Relaxed point defects in Sn5ZrZnO13 (C2/m)

Each is one defect in a periodic cell, named by the atoms that it adds and removes. Nearby atoms may have rearranged, and its site needn't be the most stable one. Unless it was free, the lattice is the bulk crystal's, which may come from another functional.

One O vacancy (O103Sn40Zn8Zr8, charge +2), loosely relaxed in r2SCAN:
159
Lattice="-0.4935 -6.4234 6.7623 0.4935 -6.4234 -6.7623 22.7428 -1.6059 0.0767" pbc="T T T"
O 12.681 -8.034 -5.899
Sn 14.718 -8.034 -5.684
O 16.747 -8.038 -5.501
Zn 11.683 -6.426 -5.485
O 19.367 -8.025 -5.315
Sn 21.436 -8.028 -5.134
O 0.744 -6.423 -5.027
Sn 2.046 -8.03 -4.942
O 3.354 -6.422 -4.854
Sn 5.394 -6.422 -4.672
Zr 8.792 -8.027 -4.408
O 7.452 -6.423 -4.441
O 10.129 -6.425 -4.411
O 14.567 -6.424 -4.388
Zr 8.794 -4.821 -4.408
O 21.309 -9.636 -3.824
O 21.312 -6.423 -3.823
O 5.294 -8.032 -3.356
O 5.295 -4.812 -3.355
O 17.92 -9.638 -3.342
O 17.91 -6.424 -3.345
O 1.908 -8.034 -2.871
O 1.908 -4.812 -2.87
O 13.104 -8.007 -2.367
O 13.106 -4.835 -2.369
O 13.073 -11.233 -2.336
Zr 14.478 -9.649 -2.334
O 8.78 -7.959 -2.282
Zr 14.489 -6.422 -2.326
O 8.782 -4.888 -2.282
O 15.77 -11.258 -2.248
O 15.781 -8.044 -2.227
O 15.782 -4.802 -2.227
Sn 17.837 -11.245 -2.028
Sn 17.841 -8.031 -2.028
Sn 17.844 -4.816 -2.028
O 19.873 -11.244 -1.843
Sn 21.176 -9.638 -1.754
O 19.873 -8.029 -1.846
Sn 21.178 -6.421 -1.754
O 19.877 -4.814 -1.846
O 22.476 -11.24 -1.662
O 22.47 -8.03 -1.659
O 22.477 -4.818 -1.659
Sn 1.778 -9.642 -1.563
Sn 1.766 -6.423 -1.564
Sn 1.779 -3.204 -1.563
O 3.842 -9.668 -1.383
O 3.813 -6.424 -1.389
O 3.842 -3.179 -1.383
Sn 5.163 -11.245 -1.29
Sn 5.061 -8.049 -1.3
Sn 5.062 -4.798 -1.3
Sn 5.163 -1.603 -1.29
Zn 11.561 -11.266 -1.178
O 6.476 -9.598 -1.21
O 6.353 -6.424 -1.224
O 6.476 -3.249 -1.212
Zn 11.794 -8.288 -1.115
Zn 11.798 -4.551 -1.115
Sn 8.512 -9.617 -1.017
Sn 8.301 -6.424 -1.027
Sn 8.512 -3.228 -1.019
O 10.55 -9.647 -0.766
O 10.55 -3.195 -0.766
O 17.684 -12.848 -0.716
O 17.679 -9.637 -0.715
O 17.686 -6.423 -0.716
O 17.678 -3.211 -0.715
O 1.699 -8.034 -0.253
O 1.699 -4.812 -0.252
O 14.296 -12.847 -0.223
O 1.691 -11.243 -0.249
O 14.248 -9.621 -0.246
O 14.325 -6.424 -0.224
O 14.251 -3.227 -0.246
O 1.691 -1.602 -0.249
O 21.033 -12.847 0.317
O 8.411 -11.223 0.283
O 21.03 -9.636 0.314
O 8.527 -7.964 0.276
O 21.03 -6.423 0.314
O 8.526 -4.882 0.274
O 21.034 -3.21 0.317
O 8.41 -1.623 0.282
O 5.062 -11.237 0.779
O 5.034 -8.027 0.771
O 12.13 -7.979 0.826
O 12.13 -4.866 0.825
O 5.035 -4.819 0.771
O 5.062 -1.608 0.779
O 12.187 -11.239 0.866
Sn 14.224 -11.238 1.078
Sn 14.236 -8.028 1.063
Sn 14.236 -4.82 1.063
O 16.254 -11.23 1.261
Zn 11.183 -9.65 1.304
O 16.254 -8.016 1.293
O 16.254 -4.828 1.294
Zn 11.181 -3.196 1.306
Sn 17.585 -12.846 1.353
O 18.873 -11.242 1.448
Sn 17.595 -9.634 1.356
O 18.878 -8.031 1.439
Sn 17.607 -6.422 1.354
O 18.878 -4.813 1.438
Sn 17.595 -3.21 1.357
Sn 20.942 -11.241 1.628
Sn 20.948 -8.03 1.627
Sn 20.947 -4.817 1.627
O 0.252 -9.632 1.725
O 0.258 -6.423 1.715
O 0.255 -3.214 1.725
Sn 1.551 -11.238 1.821
Sn 1.558 -8.029 1.819
Sn 1.56 -4.817 1.819
O 2.867 -9.634 1.912
O 2.87 -6.423 1.916
Zn 11.536 -6.422 1.862
O 2.868 -3.211 1.912
Sn 4.916 -9.631 2.092
Sn 4.92 -6.423 2.092
Sn 4.916 -3.214 2.091
O 6.986 -9.617 2.29
O 7.003 -6.424 2.252
O 6.985 -3.23 2.29
O 9.656 -9.64 2.408
O 14.025 -9.615 2.36
Zr 8.341 -8.024 2.398
O 13.823 -6.424 2.361
Zr 8.34 -4.824 2.397
O 9.654 -3.208 2.409
O 14.025 -3.232 2.36
O 9.736 -6.424 2.476
O 20.82 -9.634 2.937
O 20.817 -6.424 2.936
O 17.426 -9.633 3.42
O 4.833 -8.026 3.408
O 17.44 -6.425 3.419
O 4.833 -4.819 3.408
O 1.412 -8.026 3.889
O 1.413 -4.82 3.889
Zr 13.989 -9.619 4.428
O 12.582 -8.036 4.425
O 8.194 -8.041 4.454
O 15.277 -8.009 4.514
Zr 13.932 -6.422 4.49
O 8.193 -4.805 4.455
Sn 17.347 -8.027 4.734
O 19.383 -8.03 4.919
Sn 20.696 -9.631 5.009
Sn 20.692 -6.426 5.009
O 21.992 -8.027 5.102
Sn 1.308 -6.423 5.202
O 3.375 -6.424 5.385
Zn 11.068 -8.001 5.579
O 5.991 -6.424 5.551
Sn 8.018 -6.423 5.753
O 10.05 -6.422 5.981

One Zn vacancy (O104Sn40Zn7Zr8, charge -2), loosely relaxed in r2SCAN:
159
Lattice="-0.4935 -6.4234 6.7623 0.4935 -6.4234 -6.7623 22.7428 -1.6059 0.0767" pbc="T T T"
O 12.739 -8.056 -5.909
Sn 14.698 -8.021 -5.615
O 16.78 -8.034 -5.424
Sn 18.068 -6.423 -5.358
O 19.391 -8.027 -5.274
Sn 21.436 -8.029 -5.117
Sn 2.057 -8.027 -4.951
O 0.745 -6.423 -5.042
O 3.344 -6.422 -4.859
Sn 5.416 -6.424 -4.708
O 7.426 -6.423 -4.551
Zr 8.874 -7.986 -4.464
O 14.6 -9.644 -4.299
O 10.061 -6.425 -4.335
O 14.659 -6.421 -4.297
O 21.347 -9.634 -3.803
O 21.346 -6.424 -3.803
O 5.251 -8.031 -3.395
O 5.251 -4.816 -3.395
O 17.987 -9.634 -3.289
O 17.991 -6.423 -3.29
O 1.881 -8.028 -2.884
O 1.881 -4.817 -2.884
O 8.639 -8.04 -2.377
O 8.64 -4.81 -2.377
Zr 14.429 -6.422 -2.255
O 13.14 -11.231 -2.207
O 15.822 -11.245 -2.168
Zr 14.447 -9.643 -2.222
O 13.131 -8.036 -2.228
O 15.813 -8.02 -2.156
O 13.129 -4.808 -2.226
O 15.813 -4.824 -2.156
Zr 14.447 -3.202 -2.223
Sn 17.837 -11.24 -1.979
Sn 17.831 -8.027 -1.981
Sn 17.831 -4.817 -1.981
O 19.897 -11.24 -1.819
O 19.894 -8.03 -1.82
O 19.894 -4.817 -1.821
Sn 21.187 -9.635 -1.735
Sn 21.184 -6.424 -1.735
Sn 21.188 -3.212 -1.735
O 22.491 -11.241 -1.646
Sn 1.8 -9.635 -1.57
O 22.489 -8.028 -1.644
Sn 1.798 -6.423 -1.57
O 22.489 -4.819 -1.643
Sn 1.799 -3.211 -1.57
O 3.838 -9.637 -1.421
O 3.837 -6.424 -1.418
O 3.838 -3.21 -1.421
Sn 5.159 -11.241 -1.329
Sn 5.15 -8.029 -1.329
O 6.447 -6.423 -1.261
Sn 5.149 -4.818 -1.329
O 6.441 -9.63 -1.23
Zn 11.554 -8.055 -1.158
Zn 11.554 -4.788 -1.152
O 6.441 -3.217 -1.229
Sn 8.517 -9.64 -1.074
Sn 8.518 -6.425 -1.091
Sn 8.516 -3.21 -1.073
Zn 11.588 -11.328 -0.997
O 10.544 -9.651 -0.817
O 10.559 -6.422 -0.818
O 10.542 -3.194 -0.814
O 17.768 -12.846 -0.657
O 17.764 -9.632 -0.658
O 17.769 -6.422 -0.656
O 17.764 -3.212 -0.658
O 1.684 -11.241 -0.259
O 1.683 -8.029 -0.259
O 1.684 -4.817 -0.258
O 1.684 -1.605 -0.259
O 14.437 -12.845 -0.149
O 14.44 -9.611 -0.141
O 14.372 -6.421 -0.147
O 14.44 -3.232 -0.141
O 8.413 -11.26 0.203
O 8.367 -8.025 0.21
O 8.366 -4.825 0.21
O 8.412 -1.59 0.204
O 21.054 -12.847 0.333
O 21.055 -9.636 0.333
O 21.052 -6.423 0.334
O 21.055 -3.211 0.333
O 4.953 -11.245 0.729
O 4.958 -8.026 0.731
O 4.958 -4.822 0.731
O 4.953 -1.604 0.729
O 12.245 -11.216 0.857
O 12.189 -8.034 0.9
O 12.19 -4.809 0.904
Sn 14.204 -11.244 1.148
Sn 14.228 -8.025 1.15
Sn 14.229 -4.816 1.151
O 16.287 -11.235 1.339
Zn 11.209 -9.702 1.288
O 16.297 -8.019 1.347
Zn 11.171 -6.421 1.252
O 16.297 -4.826 1.347
Zn 11.207 -3.142 1.291
Sn 17.583 -9.636 1.404
Sn 17.6 -6.423 1.408
Sn 17.584 -3.21 1.405
O 18.897 -11.242 1.488
O 18.903 -8.033 1.489
O 18.903 -4.812 1.489
Sn 20.94 -11.242 1.644
Sn 20.945 -8.03 1.645
Sn 20.945 -4.816 1.645
O 0.249 -9.637 1.719
O 0.25 -6.423 1.718
O 0.252 -3.209 1.719
Sn 1.562 -11.241 1.811
Sn 1.555 -8.032 1.811
Sn 1.558 -4.815 1.811
O 2.849 -9.634 1.9
O 2.84 -6.424 1.904
O 2.85 -3.211 1.9
Sn 4.923 -9.639 2.05
Sn 4.923 -3.209 2.05
Sn 4.9 -6.424 2.056
O 6.936 -9.652 2.19
O 6.917 -6.424 2.21
O 6.935 -3.196 2.19
Zr 8.382 -11.286 2.297
O 9.629 -9.605 2.33
Zr 8.278 -8.043 2.306
O 9.588 -6.424 2.292
Zr 8.277 -4.806 2.306
O 9.627 -3.243 2.333
O 14.106 -9.621 2.463
O 14.081 -6.421 2.455
O 20.854 -9.637 2.959
O 20.852 -6.423 2.959
O 4.761 -8.033 3.366
O 4.761 -4.815 3.366
O 17.494 -9.635 3.473
O 17.508 -6.423 3.474
O 1.384 -8.03 3.877
O 1.385 -4.817 3.877
O 8.03 -8.066 4.356
O 8.03 -4.785 4.356
Zr 13.933 -6.422 4.543
O 12.647 -8.036 4.555
O 15.328 -8.023 4.594
Sn 17.344 -8.028 4.783
O 19.404 -8.03 4.943
Sn 20.695 -6.424 5.027
O 21.998 -8.029 5.116
Sn 1.308 -6.423 5.191
O 3.348 -6.424 5.334
Sn 4.665 -8.029 5.433
O 5.956 -6.423 5.52
O 10.023 -6.422 5.475
Sn 8.041 -6.425 5.645
Zn 11.093 -7.943 5.763

One Zn vacancy (O104Sn40Zn7Zr8, charge -1, atomic moments summing to 0.9 μB), loosely relaxed in r2SCAN:
159
Lattice="-0.4935 -6.4234 6.7623 0.4935 -6.4234 -6.7623 22.7428 -1.6059 0.0767" pbc="T T T"
Sn 14.736 -8.017 -5.613
O 16.788 -8.031 -5.419
Sn 18.094 -6.422 -5.352
O 19.393 -8.03 -5.27
Sn 21.445 -8.03 -5.114
Sn 2.06 -8.028 -4.951
O 0.751 -6.424 -5.042
O 3.35 -6.423 -4.857
Sn 5.415 -6.424 -4.707
Zr 8.869 -7.982 -4.458
O 7.434 -6.424 -4.546
Zr 8.871 -4.867 -4.459
O 14.565 -9.631 -4.31
O 10.071 -6.425 -4.34
O 14.61 -6.42 -4.308
O 21.34 -9.635 -3.801
O 21.34 -6.424 -3.801
O 5.269 -8.031 -3.393
O 5.269 -4.817 -3.393
O 17.969 -9.633 -3.287
O 17.971 -6.422 -3.288
O 1.886 -8.029 -2.883
O 1.887 -4.818 -2.883
O 8.666 -8.043 -2.368
O 8.668 -4.806 -2.368
O 13.136 -11.234 -2.209
O 15.814 -11.241 -2.17
Zr 14.452 -9.639 -2.228
O 13.124 -8.038 -2.232
O 15.802 -8.019 -2.155
Zr 14.427 -6.421 -2.247
O 13.122 -4.806 -2.231
O 15.801 -4.824 -2.155
Zr 14.451 -3.204 -2.228
Sn 17.842 -11.24 -1.976
Sn 17.834 -8.026 -1.976
Sn 17.834 -4.818 -1.976
O 19.894 -11.241 -1.816
O 19.889 -8.03 -1.817
O 19.889 -4.817 -1.818
Sn 21.19 -9.635 -1.732
Sn 21.187 -6.424 -1.733
Sn 21.191 -3.213 -1.732
O 22.489 -11.241 -1.642
Sn 1.798 -9.636 -1.57
O 22.487 -8.028 -1.642
Sn 1.797 -6.424 -1.571
O 22.488 -4.819 -1.641
Sn 1.798 -3.212 -1.57
O 3.843 -9.637 -1.422
O 3.843 -6.425 -1.418
O 3.842 -3.212 -1.422
Sn 5.15 -11.242 -1.33
Sn 5.146 -8.029 -1.33
O 6.455 -6.424 -1.258
Sn 5.145 -4.819 -1.33
O 6.445 -9.632 -1.229
Zn 11.549 -8.049 -1.171
Zn 11.547 -4.793 -1.167
O 6.445 -3.217 -1.229
Sn 8.505 -9.642 -1.071
Sn 8.514 -6.425 -1.087
Sn 8.505 -3.208 -1.07
Zn 11.575 -11.312 -1.048
O 10.555 -9.656 -0.812
O 10.565 -6.421 -0.813
O 10.555 -3.184 -0.809
O 17.748 -12.846 -0.655
O 17.743 -9.633 -0.656
O 17.746 -6.422 -0.654
O 17.744 -3.211 -0.656
O 1.693 -11.242 -0.259
O 1.691 -8.029 -0.258
O 1.691 -4.818 -0.258
O 1.692 -1.606 -0.259
O 14.414 -12.844 -0.147
O 14.401 -9.622 -0.14
O 14.342 -6.42 -0.145
O 14.401 -3.219 -0.139
O 8.437 -11.262 0.206
O 8.391 -8.029 0.214
O 8.391 -4.821 0.214
O 8.436 -1.588 0.208
O 21.046 -12.848 0.336
O 21.046 -9.635 0.336
O 21.044 -6.423 0.337
O 21.046 -3.212 0.336
O 4.97 -11.246 0.73
O 4.977 -8.027 0.733
O 4.977 -4.823 0.733
O 4.97 -1.604 0.73
O 12.242 -11.202 0.813
O 12.241 -1.64 0.815
O 12.177 -8.045 0.901
O 12.176 -4.797 0.903
Sn 14.243 -11.247 1.149
Sn 14.229 -8.026 1.151
Sn 14.229 -4.814 1.151
O 16.294 -11.237 1.343
Zn 11.192 -9.694 1.283
O 16.285 -8.023 1.347
Zn 11.166 -6.421 1.252
O 16.285 -4.821 1.347
Zn 11.191 -3.147 1.287
Sn 17.597 -9.632 1.409
Sn 17.598 -6.422 1.411
Sn 17.598 -3.212 1.41
O 18.899 -11.238 1.492
O 18.897 -8.028 1.493
O 18.898 -4.816 1.493
Sn 20.949 -11.242 1.648
Sn 20.949 -8.03 1.648
Sn 20.949 -4.817 1.648
O 0.255 -9.639 1.719
O 0.253 -6.423 1.719
O 0.255 -3.209 1.719
Sn 1.566 -11.242 1.811
Sn 1.557 -8.032 1.811
Sn 1.557 -4.815 1.811
O 2.856 -9.633 1.901
O 2.845 -6.424 1.905
O 2.856 -3.213 1.902
Sn 4.923 -9.641 2.05
Sn 4.897 -6.425 2.056
Sn 4.922 -3.208 2.05
O 6.946 -9.654 2.193
O 6.924 -6.425 2.211
O 6.946 -3.195 2.194
O 9.638 -9.607 2.336
Zr 8.271 -8.042 2.308
O 9.594 -6.424 2.298
Zr 8.27 -4.809 2.308
O 9.637 -3.242 2.339
O 14.057 -6.42 2.45
O 14.071 -9.633 2.452
O 20.847 -9.636 2.961
O 20.847 -6.423 2.961
O 4.78 -8.034 3.367
O 4.779 -4.815 3.367
O 17.475 -9.636 3.475
O 17.485 -6.423 3.476
O 1.389 -8.03 3.878
O 1.39 -4.818 3.878
O 8.057 -8.063 4.363
O 8.056 -4.787 4.363
Zr 13.946 -6.421 4.535
O 12.642 -8.032 4.555
O 15.32 -8.026 4.592
Sn 17.349 -8.028 4.786
O 19.4 -8.03 4.945
Sn 20.698 -6.424 5.03
O 21.996 -8.03 5.12
Sn 1.305 -6.424 5.191
O 3.351 -6.425 5.332
Sn 4.656 -8.03 5.432
O 5.957 -6.424 5.521
O 10.03 -6.42 5.471
Sn 8.025 -6.425 5.648
Zn 11.082 -7.951 5.716

One Zr vacancy (O104Sn40Zn8Zr7, charge -4), loosely relaxed in r2SCAN:
159
Lattice="-0.4935 -6.4234 6.7623 0.4935 -6.4234 -6.7623 22.7428 -1.6059 0.0767" pbc="T T T"
O 12.726 -8.039 -5.854
Sn 14.724 -8.03 -5.585
Zn 11.671 -6.426 -5.508
O 16.818 -8.024 -5.417
Sn 18.107 -6.425 -5.324
O 19.42 -8.031 -5.235
Sn 21.462 -8.029 -5.094
O 0.76 -6.424 -5.033
Sn 2.089 -8.029 -4.938
O 3.353 -6.424 -4.854
Sn 2.09 -4.817 -4.938
Sn 5.453 -6.422 -4.695
O 7.412 -6.487 -4.53
Zr 8.846 -7.941 -4.444
O 10.188 -6.481 -4.398
O 14.649 -6.428 -4.274
O 14.748 -9.601 -4.247
O 21.366 -9.634 -3.779
O 21.366 -6.423 -3.78
O 5.197 -8.039 -3.387
O 5.208 -4.818 -3.389
O 18.018 -9.632 -3.256
O 18.02 -6.425 -3.258
O 1.871 -8.029 -2.874
O 1.867 -4.817 -2.876
O 8.667 -8.078 -2.358
O 8.55 -4.818 -2.416
O 13.219 -4.817 -2.305
O 13.195 -11.24 -2.184
Zr 14.484 -9.621 -2.198
O 13.157 -8.059 -2.215
Zr 14.387 -6.382 -2.191
Zr 14.386 -3.251 -2.191
O 15.863 -11.24 -2.105
O 15.847 -8.014 -2.087
O 15.849 -4.816 -2.107
Sn 17.87 -11.241 -1.946
Sn 17.851 -8.025 -1.94
Sn 17.849 -4.818 -1.944
O 19.925 -11.241 -1.802
O 19.918 -8.029 -1.797
O 19.917 -4.82 -1.8
Sn 21.214 -9.632 -1.712
Sn 21.211 -6.424 -1.712
Sn 21.207 -3.214 -1.713
O 22.507 -11.241 -1.622
Sn 1.823 -9.634 -1.556
O 22.51 -8.028 -1.623
Sn 1.833 -6.422 -1.557
O 22.507 -4.817 -1.624
Sn 1.831 -3.213 -1.558
O 3.841 -9.635 -1.409
O 3.851 -6.416 -1.409
O 3.849 -3.22 -1.411
Sn 5.17 -11.242 -1.317
O 6.448 -9.642 -1.251
Sn 5.179 -8.028 -1.32
O 6.458 -6.438 -1.251
Sn 5.212 -4.817 -1.326
Zn 11.57 -11.239 -1.177
Zn 11.52 -7.955 -1.227
O 6.459 -3.195 -1.249
Sn 8.582 -6.396 -1.125
Sn 8.582 -3.24 -1.125
Sn 8.537 -9.648 -1.008
O 10.606 -9.623 -0.819
O 10.551 -6.422 -0.781
O 10.552 -3.207 -0.782
O 17.817 -12.843 -0.621
O 17.818 -9.638 -0.62
O 17.82 -6.421 -0.618
O 17.821 -3.214 -0.618
O 1.674 -11.241 -0.249
O 1.678 -8.027 -0.249
O 1.671 -4.817 -0.249
O 1.678 -1.608 -0.248
O 14.449 -12.841 -0.104
O 14.449 -9.637 -0.104
O 14.398 -6.403 -0.098
O 14.395 -3.228 -0.098
O 8.348 -8.012 0.215
O 8.338 -4.818 0.221
O 8.352 -1.623 0.214
O 8.41 -11.242 0.269
O 21.063 -12.847 0.354
O 21.062 -9.634 0.354
O 21.063 -6.422 0.356
O 21.06 -3.212 0.355
O 4.929 -11.242 0.732
O 4.922 -8.024 0.731
O 4.954 -4.819 0.733
O 4.921 -1.613 0.731
O 12.239 -11.238 0.895
O 12.234 -8.016 0.907
Zn 11.132 -6.343 1.09
Zn 11.135 -3.29 1.087
Sn 14.243 -11.239 1.192
Sn 14.232 -8.025 1.177
Sn 14.216 -4.816 1.22
Zn 11.179 -9.625 1.254
O 16.325 -8.035 1.345
O 16.325 -11.241 1.373
Sn 17.613 -9.635 1.438
Sn 17.6 -6.423 1.438
O 12.246 -4.818 1.363
O 16.318 -4.817 1.359
Sn 17.601 -3.212 1.438
O 18.928 -11.242 1.525
O 18.924 -8.027 1.528
O 18.92 -4.818 1.534
Sn 20.97 -11.241 1.668
O 0.267 -9.635 1.73
Sn 20.965 -8.029 1.668
O 0.262 -6.426 1.732
Sn 20.963 -4.817 1.669
O 0.262 -3.209 1.733
Sn 1.596 -8.03 1.824
Sn 1.583 -4.817 1.824
O 2.86 -9.635 1.907
O 2.853 -6.418 1.906
O 2.853 -3.217 1.906
Sn 4.959 -9.638 2.069
Sn 4.946 -6.425 2.065
Sn 4.947 -3.211 2.064
O 6.92 -9.578 2.233
Zn 8.338 -11.247 2.337
Zr 8.35 -8.12 2.319
O 6.934 -6.417 2.252
O 9.626 -6.42 2.309
Zr 8.33 -4.819 2.307
O 6.934 -3.219 2.252
O 9.627 -3.219 2.307
O 9.69 -9.581 2.358
O 14.154 -9.626 2.488
O 14.256 -6.454 2.515
O 20.87 -9.635 2.982
O 20.874 -6.423 2.983
O 4.704 -8.021 3.376
O 4.723 -4.817 3.375
O 17.527 -9.634 3.505
O 17.522 -6.427 3.506
O 1.378 -8.03 3.887
O 1.372 -4.818 3.888
O 8.172 -7.983 4.404
O 8.183 -4.817 4.414
O 12.664 -7.997 4.546
Zr 13.991 -6.435 4.565
O 15.353 -8.043 4.675
Sn 17.356 -8.032 4.822
O 19.423 -8.029 4.964
O 22.011 -8.033 5.139
Sn 20.719 -6.426 5.05
Sn 1.329 -6.425 5.205
Sn 4.684 -8.031 5.443
O 3.347 -6.424 5.353
Zn 11.028 -8.096 5.537
O 5.954 -6.418 5.511
Sn 8.042 -6.411 5.753
O 10.112 -6.429 5.943

One Zr vacancy (O104Sn40Zn8Zr7, charge -3, atomic moments summing to 0.9 μB), loosely relaxed in r2SCAN:
159
Lattice="-0.4935 -6.4234 6.7623 0.4935 -6.4234 -6.7623 22.7428 -1.6059 0.0767" pbc="T T T"
O 12.708 -8.038 -5.854
Sn 14.732 -8.028 -5.591
Zn 11.672 -6.419 -5.506
O 16.811 -8.024 -5.426
Sn 18.107 -6.423 -5.329
O 19.415 -8.03 -5.237
Sn 21.46 -8.029 -5.094
O 0.763 -6.424 -5.029
Sn 2.085 -8.029 -4.935
O 3.361 -6.425 -4.852
Sn 2.089 -4.818 -4.935
Sn 5.449 -6.421 -4.692
O 7.425 -6.47 -4.517
Zr 8.834 -7.948 -4.443
O 10.179 -6.461 -4.408
O 14.725 -9.599 -4.258
O 14.619 -6.429 -4.286
O 21.366 -9.634 -3.779
O 21.365 -6.423 -3.78
O 5.227 -8.037 -3.383
O 5.225 -4.818 -3.385
O 18 -9.631 -3.262
O 18.004 -6.424 -3.263
O 1.885 -8.03 -2.87
O 1.882 -4.818 -2.871
O 8.691 -8.065 -2.353
O 8.595 -4.818 -2.411
O 13.207 -4.816 -2.312
O 13.187 -11.24 -2.197
Zr 14.489 -9.622 -2.206
O 13.145 -8.056 -2.226
Zr 14.391 -6.377 -2.2
Zr 14.391 -3.255 -2.201
O 15.852 -11.239 -2.112
O 15.834 -8.012 -2.094
O 15.84 -4.816 -2.111
Sn 17.867 -11.24 -1.951
Sn 17.847 -8.024 -1.945
Sn 17.847 -4.817 -1.95
O 19.92 -11.241 -1.805
O 19.912 -8.03 -1.8
O 19.912 -4.819 -1.803
Sn 21.211 -9.633 -1.712
Sn 21.206 -6.424 -1.712
Sn 21.203 -3.213 -1.713
O 22.508 -11.241 -1.62
Sn 1.822 -9.636 -1.554
O 22.508 -8.028 -1.621
Sn 1.824 -6.423 -1.555
O 22.505 -4.817 -1.622
Sn 1.822 -3.213 -1.555
O 3.851 -9.638 -1.405
O 3.851 -6.42 -1.403
O 3.85 -3.216 -1.403
Sn 5.175 -11.242 -1.314
Sn 5.172 -8.031 -1.317
Sn 5.188 -4.817 -1.323
Zn 11.573 -11.24 -1.183
O 6.46 -9.638 -1.248
Zn 11.536 -7.958 -1.222
O 6.455 -6.435 -1.25
O 6.456 -3.201 -1.248
Sn 8.548 -6.394 -1.125
Sn 8.549 -3.243 -1.125
Sn 8.538 -9.649 -1.013
O 10.61 -9.616 -0.823
O 10.548 -6.43 -0.751
O 10.549 -3.201 -0.745
O 17.801 -12.842 -0.627
O 17.802 -9.638 -0.627
O 17.806 -6.42 -0.624
O 17.807 -3.213 -0.624
O 1.689 -11.242 -0.245
O 1.691 -8.029 -0.245
O 1.685 -4.817 -0.245
O 1.69 -1.607 -0.245
O 14.418 -12.843 -0.113
O 14.418 -9.635 -0.113
O 14.361 -6.403 -0.104
O 14.36 -3.226 -0.105
O 8.374 -8.007 0.214
O 8.351 -4.819 0.222
O 8.374 -1.63 0.214
O 8.431 -11.242 0.267
O 21.062 -12.846 0.355
O 21.062 -9.635 0.355
O 21.062 -6.422 0.356
O 21.06 -3.212 0.356
O 4.956 -11.243 0.737
O 4.955 -8.026 0.739
O 4.976 -4.819 0.739
O 4.954 -1.612 0.738
O 12.227 -11.239 0.883
O 12.215 -8.017 0.904
Zn 11.154 -6.351 1.128
Zn 11.155 -3.283 1.133
Sn 14.245 -11.239 1.183
Sn 14.239 -8.025 1.17
Sn 14.227 -4.815 1.214
Zn 11.179 -9.633 1.256
O 16.317 -8.033 1.336
O 16.312 -4.816 1.349
O 16.315 -11.24 1.365
Sn 17.613 -9.634 1.434
Sn 17.603 -6.422 1.434
O 12.243 -4.818 1.367
Sn 17.604 -3.21 1.434
O 18.922 -11.24 1.522
O 18.92 -8.027 1.525
O 18.917 -4.817 1.532
Sn 20.968 -11.241 1.669
O 0.271 -9.636 1.734
Sn 20.964 -8.029 1.669
O 0.268 -6.426 1.735
Sn 20.962 -4.817 1.67
O 0.266 -3.21 1.736
Sn 1.593 -8.031 1.827
Sn 1.583 -4.818 1.826
O 2.868 -9.635 1.91
O 2.863 -6.42 1.91
O 2.863 -3.216 1.911
Sn 4.957 -9.641 2.07
Sn 4.946 -6.424 2.069
Sn 4.946 -3.213 2.068
O 6.933 -9.594 2.245
Zn 8.313 -11.244 2.327
Zr 8.34 -8.113 2.319
O 6.944 -6.424 2.256
O 9.631 -6.424 2.311
Zr 8.327 -4.82 2.313
O 6.945 -3.213 2.256
O 9.63 -3.214 2.313
O 9.685 -9.599 2.353
O 14.126 -9.625 2.475
O 14.232 -6.455 2.504
O 20.87 -9.635 2.982
O 20.874 -6.423 2.983
O 4.734 -8.024 3.379
O 4.749 -4.818 3.38
O 17.511 -9.633 3.499
O 17.505 -6.426 3.5
O 1.392 -8.029 3.892
O 1.388 -4.818 3.892
O 8.198 -7.995 4.41
O 8.199 -4.818 4.414
O 12.652 -7.999 4.536
Zr 13.996 -6.433 4.557
O 15.341 -8.044 4.669
Sn 17.353 -8.032 4.817
O 19.419 -8.028 4.961
O 22.012 -8.032 5.141
Sn 20.717 -6.426 5.05
Sn 1.327 -6.424 5.208
Sn 4.678 -8.029 5.445
O 3.356 -6.423 5.357
Zn 11.046 -8.098 5.544
O 5.967 -6.422 5.514
Sn 8.045 -6.411 5.749
O 10.117 -6.441 5.94
